Relaxed structures: Ia-3 In2O3(110) on Fm-3m Na2Te(110)

1 cell of In2O3(110) on 2 of Na2Te(110), with [1-11] along [1-1-2]; the film is strained by +0.6% and +0.6% in the plane and −0.5% along its normal. The learned potential PET-MAD placed the film on the substrate, for up to three pairs of terminations. DFT then relaxed up to 6 Å on each side of the interface, with the rest of the substrate held and the rest of the film rigid, and the same atoms of each slab alone.

The interface (48 In, 32 Na, 72 O and 16 Te atoms), relaxed in r2SCAN+rVV10:
168
Lattice="5.1078 7.2235 0 -5.1078 7.2235 0 0 0 53.76" pbc="T T F"
Na 0.009 1.986 6.938
Te -2.543 3.611 6.876
Na 0.009 5.235 6.942
Na 0.009 9.209 6.938
Te -2.543 10.834 6.876
Na 0.009 12.459 6.942
Te -0.001 0.002 9.316
Te -0.001 7.226 9.316
Na -2.555 5.4 9.38
Na 2.553 5.401 9.38
Na -2.553 9.046 9.383
Na 2.555 9.046 9.383
Na 0 1.806 11.924
Te -2.554 3.612 11.924
Te 2.554 3.612 11.924
Na 0 5.418 11.924
Na 0 9.029 11.924
Na 0 12.641 11.924
Te 0 0 14.478
Na -2.554 5.418 14.478
Na 2.554 5.418 14.478
Te 0 7.223 14.478
Na -2.554 9.029 14.478
Na 2.554 9.029 14.478
Na 0 1.806 17.032
Te -2.554 3.612 17.032
Te 2.554 3.612 17.032
Na 0 5.418 17.032
Na 0 9.029 17.032
Na 0 12.641 17.032
Te 0 0 19.586
Na -2.554 5.418 19.586
Na 2.554 5.418 19.586
Te 0 7.223 19.586
Na -2.554 9.029 19.586
Na 2.554 9.029 19.586
Na -0.028 1.922 22.041
Na -0.013 5.263 21.95
Na 0.006 9.13 21.993
Na -0.016 12.562 22.078
Te 2.559 3.62 22.195
Te 2.532 10.82 22.251
Te 0.044 7.145 24.166
Te -4.976 7.298 24.386
Na -2.37 8.982 24.733
Na -2.488 5.465 24.85
Na 2.551 5.372 25.1
Na 2.455 8.936 25.22
O -1.673 9.008 26.858
O -0.996 12.252 26.88
O -1.7 5.343 27.037
O 1.127 5.507 27.001
In -0.352 7.178 26.964
O -1.142 2.044 27.065
In -0.218 3.883 27.149
In 4.753 7.136 27.051
O 1.119 8.734 27.149
In -0.117 10.43 27.38
O -3.92 7.237 28.437
In 2.566 5.071 28.526
O 1.113 3.304 28.625
In 2.528 8.978 28.728
O 1.567 10.944 28.738
O 3.501 7.01 28.796
In -2.564 8.912 28.797
In -2.578 5.595 28.996
O -1.136 7.271 29.037
O -1.255 10.633 29.198
In -0.013 0.165 30.33
O -1.215 2.039 30.441
O 1.586 5.396 30.405
O 1.121 8.684 30.401
In 0.336 3.514 30.62
O -1.202 4.997 30.649
In 0.366 10.758 30.588
O -3.548 8.842 30.749
O 1.123 12.84 30.727
In 0.015 6.888 30.792
O -1.198 10.855 32.021
O 3.99 6.975 32.085
In 2.554 8.698 32.106
In -2.545 5.333 32.345
In 2.564 5.333 32.344
O -1.57 7.299 32.282
O 1.589 10.59 32.408
O 1.137 3.69 32.605
In -2.535 9.191 32.582
O 1.217 7.032 32.669
In 0.009 10.996 33.893
O -1.107 5.072 33.967
O -3.896 5.656 34.033
O 3.544 9.004 33.968
In -0.338 7.143 34.132
In 4.779 7.141 34.13
O -3.891 8.62 34.225
O 3.547 5.269 34.292
O -1.11 9.212 34.295
In 0.005 3.282 34.366
O 1.218 7.243 35.594
In -2.539 5.089 35.677
O 1.139 10.583 35.655
O 1.583 3.688 35.851
In -2.545 8.945 35.915
In 2.563 8.944 35.916
O -1.566 6.978 35.98
O -1.2 3.421 36.237
In 2.557 5.577 36.153
O 3.987 7.306 36.175
O -3.53 5.395 37.539
In 0.013 7.384 37.465
O -3.98 8.678 37.538
O -1.2 9.268 37.605
In 0.358 3.524 37.7
In 0.347 10.748 37.701
O -1.195 12.231 37.798
O 1.126 5.594 37.864
O 1.58 8.885 37.862
In 0.009 14.116 37.939
O -1.198 3.632 39.163
O -1.118 6.975 39.227
In -2.554 8.698 39.248
O 3.538 7.299 39.424
In -2.544 5.333 39.487
In 2.563 5.333 39.487
O 1.589 3.366 39.55
In 2.572 9.191 39.724
O 1.137 10.914 39.747
O -3.891 7.032 39.811
In 0.009 3.773 41.035
O -1.564 9.004 41.111
O -1.107 12.295 41.109
O 1.212 5.656 41.176
In -0.328 7.141 41.273
In 4.769 7.143 41.274
O -1.11 1.989 41.437
O -1.561 5.269 41.434
O 1.217 8.62 41.367
In 0.005 10.505 41.508
O -3.904 7.211 42.727
O 1.143 3.348 42.774
In 2.571 5.074 42.793
In -2.554 8.933 43.008
In 2.549 8.96 43.043
O 1.582 10.919 43.01
O 3.512 6.985 43.103
In -2.558 5.587 43.265
O -1.126 7.306 43.347
O -1.196 10.639 43.405
In -0.041 0.148 44.603
O 1.538 5.388 44.602
O -1.195 2.053 44.697
O 1.077 8.72 44.687
In 0.353 3.521 44.842
O -1.161 5.053 44.93
O -3.562 8.839 44.897
In 0.369 10.753 44.919
O 1.085 12.809 44.994
In 0.001 6.912 45.173
In 2.539 8.619 46.317
O 3.952 7.005 46.373
O -1.135 10.873 46.398
In -2.548 5.341 46.49
In 2.582 5.343 46.48
In -2.451 9.27 46.596
O -1.769 7.275 46.66
O 1.926 10.624 46.665
O 1.264 3.611 46.841
O 1.268 6.993 46.902

The strained slab of Ia-3 In2O3(110) alone (48 In and 72 O atoms), relaxed in r2SCAN+rVV10:
120
Lattice="5.1078 7.2235 0 -5.1078 7.2235 0 0 0 33.6" pbc="T T F"
O -1.571 8.917 6.786
O -0.835 12.352 6.79
O 1.087 5.565 6.907
O -0.986 1.928 6.96
In -0.212 3.875 7.016
O -1.626 5.374 7.044
In 4.692 7.13 7.067
In -0.331 7.166 7.089
O 1.131 8.681 7.093
In -0.072 10.421 7.229
O -3.907 7.245 8.347
In 2.548 5.085 8.387
O 1.128 3.323 8.501
In 2.531 8.964 8.629
O 1.59 10.922 8.642
In -2.558 8.936 8.683
O 3.466 6.992 8.793
In -2.583 5.584 8.936
O -1.245 10.68 9.043
O -1.189 7.296 9.076
In 0 0.175 10.268
O -1.209 2.04 10.342
O 1.581 5.383 10.313
O 1.121 8.684 10.324
In 0.342 3.52 10.52
In 0.354 10.747 10.485
O -1.205 4.984 10.588
O 1.111 12.832 10.641
In 0.022 6.877 10.741
O -3.543 8.865 10.652
O -1.202 10.854 11.939
O 3.986 6.973 12.002
In 2.55 8.696 12.023
O -1.574 7.297 12.199
In -2.549 5.332 12.262
In 2.56 5.331 12.262
O 1.585 10.588 12.325
O 1.133 3.688 12.522
In -2.539 9.19 12.499
O 1.213 7.03 12.586
In 0.005 10.995 13.81
O -1.111 5.07 13.884
O 3.54 9.002 13.886
O -3.9 5.654 13.951
In -0.342 7.141 14.049
In 4.776 7.14 14.048
O -3.895 8.618 14.143
O 3.543 5.268 14.21
O -1.114 9.211 14.212
In 0.001 3.28 14.283
O 1.214 7.242 15.512
In -2.543 5.088 15.594
O 1.136 10.581 15.573
O 1.579 3.687 15.769
In -2.549 8.943 15.833
In 2.56 8.943 15.834
O -1.57 6.976 15.897
In 2.553 5.575 16.071
O 3.983 7.304 16.093
O -1.204 3.42 16.154
In 0.009 7.382 17.382
O -3.534 5.393 17.456
O -3.984 8.676 17.456
O -1.203 9.267 17.522
In 0.354 3.522 17.617
In 0.343 10.746 17.619
O -1.199 12.23 17.715
O 1.122 5.592 17.782
O 1.576 8.883 17.78
In 0.005 14.115 17.856
O -1.202 3.63 19.081
O -1.122 6.973 19.145
In -2.558 8.696 19.166
O 3.534 7.297 19.341
In -2.548 5.331 19.404
In 2.559 5.332 19.404
O 1.585 3.365 19.467
In 2.568 9.19 19.641
O -3.895 7.03 19.728
O 1.133 10.912 19.664
In 0.005 3.771 20.952
O -1.568 9.002 21.028
O -1.111 12.294 21.026
O 1.208 5.654 21.093
In -0.332 7.14 21.19
In 4.766 7.141 21.191
O 1.213 8.618 21.285
O -1.114 1.987 21.354
O -1.565 5.268 21.352
In 0.001 10.504 21.425
O -3.908 7.209 22.644
O 1.139 3.346 22.692
In 2.567 5.072 22.71
In -2.558 8.931 22.926
O 1.578 10.918 22.927
O 3.509 6.984 23.02
In 2.545 8.959 22.96
In -2.562 5.586 23.182
O -1.13 7.305 23.265
O -1.2 10.638 23.322
In -0.044 0.146 24.52
O 1.535 5.387 24.52
O -1.199 2.051 24.614
O 1.074 8.719 24.604
In 0.349 3.519 24.759
O -1.165 5.051 24.847
O -3.566 8.838 24.815
In 0.365 10.752 24.836
O 1.081 12.807 24.912
In -0.003 6.911 25.09
In 2.535 8.618 26.235
O 3.948 7.003 26.291
O -1.139 10.872 26.315
In -2.552 5.339 26.407
In 2.578 5.341 26.397
In -2.455 9.269 26.513
O -1.773 7.273 26.578
O 1.922 10.622 26.583
O 1.26 3.609 26.759
O 1.264 6.992 26.82

The interface (48 In, 32 Na, 72 O and 16 Te atoms), relaxed in r2SCAN+rVV10:
168
Lattice="5.1078 7.2235 0 -5.1078 7.2235 0 0 0 53.76" pbc="T T F"
Te -2.543 3.611 6.938
Te -2.543 10.834 6.938
Na 0.009 1.986 7
Na 0.009 5.235 7.005
Na 0.009 9.209 7
Na 0.009 12.459 7.005
Te -0.001 0.002 9.379
Na -2.555 5.4 9.443
Na 2.553 5.401 9.443
Te -0.001 7.226 9.379
Na -2.553 9.046 9.446
Na 2.555 9.046 9.446
Na 0 1.806 11.987
Te -2.554 3.612 11.987
Te 2.554 3.612 11.987
Na 0 5.418 11.987
Na 0 9.029 11.987
Na 0 12.641 11.987
Te 0 0 14.54
Na -2.554 5.418 14.54
Na 2.554 5.418 14.54
Te 0 7.223 14.54
Na -2.554 9.029 14.54
Na 2.554 9.029 14.54
Na 0 1.806 17.094
Te -2.554 3.612 17.094
Te 2.554 3.612 17.094
Na 0 5.418 17.094
Na 0 9.029 17.094
Na 0 12.641 17.094
Te 0 0 19.648
Na -2.554 5.418 19.648
Na 2.554 5.418 19.648
Te 0 7.223 19.648
Na -2.554 9.029 19.648
Na 2.554 9.029 19.648
Na -0.046 9.176 22.019
Na 0.049 1.891 22.128
Na 0.013 5.323 22.086
Na 0.01 12.493 22.06
Te 2.539 3.635 22.282
Te 2.57 10.8 22.291
Te -0.243 7.307 24.239
Te 0.027 14.336 24.401
Na 2.391 8.794 24.755
Na 2.695 5.307 25.055
Na -2.368 5.358 25.075
Na -2.71 8.962 25.342
O 1.377 5.407 26.821
O 1.499 9.004 26.82
In 0.048 7.121 27.02
O 0.824 1.96 27.088
In -0.023 10.421 27.142
O -0.884 12.282 27.07
In 0.048 14.365 27.122
O -1.399 5.387 27.244
O -1.358 8.833 27.315
In 0.08 3.854 27.482
In 2.621 5.559 28.569
O -3.609 6.881 28.649
O 3.796 7.427 28.71
In -2.865 8.966 28.818
O 1.073 10.86 28.832
In 2.278 8.959 28.856
O -1.301 3.204 29.05
O 1.026 7.131 28.979
O 1.527 3.806 29.118
In -2.461 5.116 29.092
O -1.292 9.081 30.303
O -1.351 12.422 30.375
In 0.068 14.121 30.412
O -0.897 5.515 30.579
O 1.041 1.547 30.699
In 0.066 3.526 30.686
In 0.076 10.777 30.704
In 0.053 7.409 30.868
O 1.483 9.111 30.92
O -3.684 5.282 30.974
In -2.489 9.206 32.193
O -1.374 3.277 32.266
O 1.407 3.868 32.333
O 4.184 7.218 32.266
In -2.144 5.347 32.427
In 2.953 5.347 32.429
O 1.411 6.83 32.525
O -1.376 7.417 32.592
O -0.921 10.708 32.59
In 2.615 8.716 32.667
O -3.7 5.455 33.891
In 0.052 3.297 33.976
O -3.62 8.798 33.955
In -5.046 7.156 34.214
In 0.062 7.156 34.214
O 1.036 9.122 34.151
O -0.913 5.189 34.278
O 3.743 5.513 34.474
O 3.823 8.854 34.539
In 0.071 11.014 34.451
O 1.042 3.603 35.838
In -2.493 5.596 35.762
O 1.499 6.895 35.837
O -1.29 7.479 35.903
In -2.83 8.964 36
In 2.268 8.965 36.001
O -1.285 10.443 36.095
In 2.611 5.105 36.236
O -4.062 7.092 36.162
O 1.496 11.035 36.164
O -1.284 1.843 37.464
O -1.362 5.182 37.525
In 0.067 6.912 37.546
O -0.919 12.734 37.721
In 0.062 3.544 37.786
O 1.04 8.801 37.849
In 0.061 10.768 37.785
In 0.056 0.176 38.023
O -3.623 9.128 38.045
O 1.406 5.244 38.107
In 2.619 9.206 39.335
O -0.923 7.218 39.409
O -1.374 10.501 39.408
O 1.407 11.091 39.475
In -2.155 5.347 39.571
In 2.964 5.347 39.57
O -0.921 3.484 39.732
O -3.696 6.83 39.667
O 3.732 7.417 39.734
In -2.493 8.716 39.809
O 1.408 5.455 41.033
O 1.488 8.798 41.097
In 0.052 10.521 41.118
O 1.036 1.898 41.294
In -5.046 7.156 41.356
In 0.062 7.156 41.356
O -0.913 12.413 41.42
In 0.071 3.791 41.594
O -1.364 5.513 41.617
O -1.285 8.854 41.681
In 2.6 5.609 42.875
O -3.597 6.883 42.983
O 3.829 7.503 43.036
O 1.058 10.846 42.967
In -2.838 8.964 43.133
In 2.282 8.968 43.095
O -1.276 3.225 43.279
O 1.502 3.801 43.299
O 1.045 7.1 43.305
In -2.485 5.09 43.353
O -1.297 12.415 44.544
O -1.242 9.03 44.58
In 0.097 14.127 44.688
O -0.844 5.494 44.829
In 0.072 10.774 44.936
O 1.028 1.57 44.983
In 0.091 3.528 44.992
O 1.489 9.159 45.112
In 0.073 7.399 45.228
O -3.692 5.24 45.273
In -2.416 9.292 46.4
O 1.485 3.804 46.544
In 2.95 5.324 46.527
In -2.075 5.359 46.567
O 4.25 7.11 46.586
In 2.828 8.614 46.606
O -1.504 3.34 46.656
O 1.527 6.928 46.722
O -1.653 7.358 46.827
O -0.914 10.795 46.836

The strained slab of Ia-3 In2O3(110) alone (48 In and 72 O atoms), relaxed in r2SCAN+rVV10:
120
Lattice="5.1078 7.2235 0 -5.1078 7.2235 0 0 0 33.6" pbc="T T F"
O 1.363 5.498 6.784
O 1.358 8.876 6.844
O 0.69 1.869 7.015
O -0.707 12.434 7.007
In -0.027 10.447 7.085
In -5.043 7.15 7.205
In 0.049 7.15 7.202
O -1.314 5.495 7.331
O -1.338 8.848 7.309
In 0.094 3.876 7.374
In 2.628 5.575 8.508
O -3.572 6.899 8.687
O 3.787 7.437 8.752
In -2.854 8.96 8.765
In 2.272 8.97 8.841
O 1.078 10.874 8.783
O -1.29 3.211 8.985
O 1.546 3.773 9.003
In -2.44 5.117 9.082
O 1.09 7.099 9.08
O -1.292 9.074 10.283
O -1.356 12.406 10.333
In 0.077 14.121 10.417
In 0.075 3.526 10.638
O -0.885 5.502 10.585
O 1.041 1.565 10.675
In 0.071 10.777 10.671
In 0.054 7.415 10.885
O 1.482 9.141 10.911
O -3.686 5.275 10.958
O -1.372 3.276 12.247
O 4.186 7.217 12.247
In -2.487 9.206 12.173
O 1.409 3.867 12.313
In -2.142 5.346 12.408
In 2.955 5.346 12.41
O 1.413 6.83 12.506
O -1.373 7.416 12.573
In 2.617 8.715 12.647
O -0.919 10.707 12.571
O -3.697 5.454 13.872
O -3.618 8.797 13.936
In 0.055 3.296 13.957
O 1.038 9.121 14.132
In -5.043 7.155 14.195
In 0.064 7.155 14.195
O -0.911 5.188 14.258
In 0.073 11.013 14.432
O 3.746 5.512 14.455
O 3.825 8.853 14.519
In -2.49 5.595 15.743
O 1.044 3.602 15.819
O 1.501 6.894 15.817
O -1.288 7.478 15.884
In -2.828 8.963 15.981
In 2.27 8.964 15.982
O -4.06 7.091 16.143
O -1.282 10.442 16.076
O 1.498 11.034 16.145
In 2.613 5.104 16.216
O -1.282 1.842 17.445
O -1.36 5.181 17.506
In 0.069 6.911 17.527
O -0.917 12.734 17.702
In 0.064 3.543 17.767
O 1.042 8.8 17.83
In 0.063 10.767 17.766
In 0.058 0.175 18.004
O -3.621 9.127 18.026
O 1.408 5.243 18.087
In 2.621 9.206 19.316
O -0.921 7.217 19.389
O -1.372 10.5 19.389
O 1.409 11.09 19.455
In -2.152 5.346 19.552
In 2.966 5.346 19.55
O -3.694 6.83 19.648
O -0.919 3.483 19.713
O 3.734 7.416 19.715
In -2.491 8.715 19.79
O 1.41 5.454 21.014
O 1.49 8.797 21.078
In 0.055 10.52 21.099
O 1.038 1.897 21.274
In -5.044 7.155 21.337
In 0.064 7.155 21.337
O -0.911 12.412 21.401
In 0.073 3.79 21.575
O -1.362 5.512 21.597
O -1.283 8.854 21.662
In 2.603 5.608 22.855
O 1.06 10.845 22.948
O -3.595 6.882 22.963
O 3.831 7.502 23.016
In -2.836 8.963 23.114
In 2.284 8.967 23.076
O -1.274 3.224 23.26
O 1.504 3.801 23.28
In -2.483 5.089 23.334
O 1.047 7.099 23.285
O -1.295 12.414 24.525
O -1.239 9.029 24.561
In 0.099 14.126 24.669
O -0.842 5.493 24.81
In 0.074 10.773 24.917
O 1.031 1.569 24.963
In 0.093 3.528 24.973
O 1.491 9.158 25.093
In 0.075 7.398 25.209
O -3.69 5.24 25.254
In -2.414 9.291 26.381
O 1.487 3.803 26.525
In 2.952 5.324 26.508
In -2.073 5.358 26.548
O -1.502 3.339 26.637
O 4.252 7.109 26.567
In 2.83 8.613 26.587
O 1.529 6.928 26.703
O -1.651 7.357 26.808
O -0.912 10.794 26.817
